Computed properties of Ca3InAsO3 (P63/mmc)

Ca3InAsO3 was derived from Ca3BSbO3 (P63/mmc; itself a constructed crystal) by replacing Sb by As, then replacing B by In.

Structure relaxed by r2SCAN in a DFT program. Also run on that structure: the hybrid HSE06. Relaxed separately: PBEsol.

Computing times, on virtual CPUs of a shared AMD EPYC server
Method | k-points | One run
r2SCAN | 6×6×2 | 54 s on 1 CPU
PBEsol | 6×6×2 | 34 s on 1 CPU
HSE06 | 4×4×1 | 38 s on 2 CPUs
DD-RSH-CAM | 4×4×1 | 36 s on 2 CPUs
One run is the wall time to compute the 16-atom cell from scratch, at fixed geometry with those k-points, plus any analysis of its bands, orbitals and charges, which differs between methods. One run of DD-RSH-CAM leaves out the run for its permittivity.

The cell's proportions changed by 23% as it relaxed. A machine-learned potential finds that this structure, once disturbed, distorts and gains at least 295 meV per atom.

The crystal is hexagonal (P63/mmc). Its primitive cell in extended XYZ format, in Å:
16
Lattice="5.9858 0 0 -2.9929 5.1839 0 0 0 11.6304" pbc="T T T"
In 0 3.456 2.908
In 2.993 1.728 8.723
O 2.993 0.212 2.908
O 0 4.972 8.723
O 1.313 2.698 8.723
O 1.68 2.486 2.908
O 4.306 2.486 2.908
O -1.313 2.698 8.723
Ca 0 0 2.908
Ca 0 0 8.723
Ca 0 3.456 7.102
Ca 2.993 1.728 4.529
Ca 2.993 1.728 1.286
Ca 0 3.456 10.344
As 0 0 0
As 0 0 5.815

Property | Method and value
Band gap (eV) | r2SCAN gives 0.52, HSE06 gives 0.82, PBEsol gives 0.09
Formation energy (eV/atom) | r2SCAN gives −1.835, PBEsol gives −1.661
Volume per atom (Å³) | r2SCAN gives 22.56, PBEsol gives 22.14
Harmonic-mean electron mass (m_e) | r2SCAN gives 0.136

In r2SCAN the gap is direct; the valence edge is mainly As p. r2SCAN+D4 in a DFT program has no result, as its dispersion term jumps near this geometry.

At 0 K, PBEsol finds it unstable, with imaginary vibration at the zone centre (down to 229i cm⁻¹).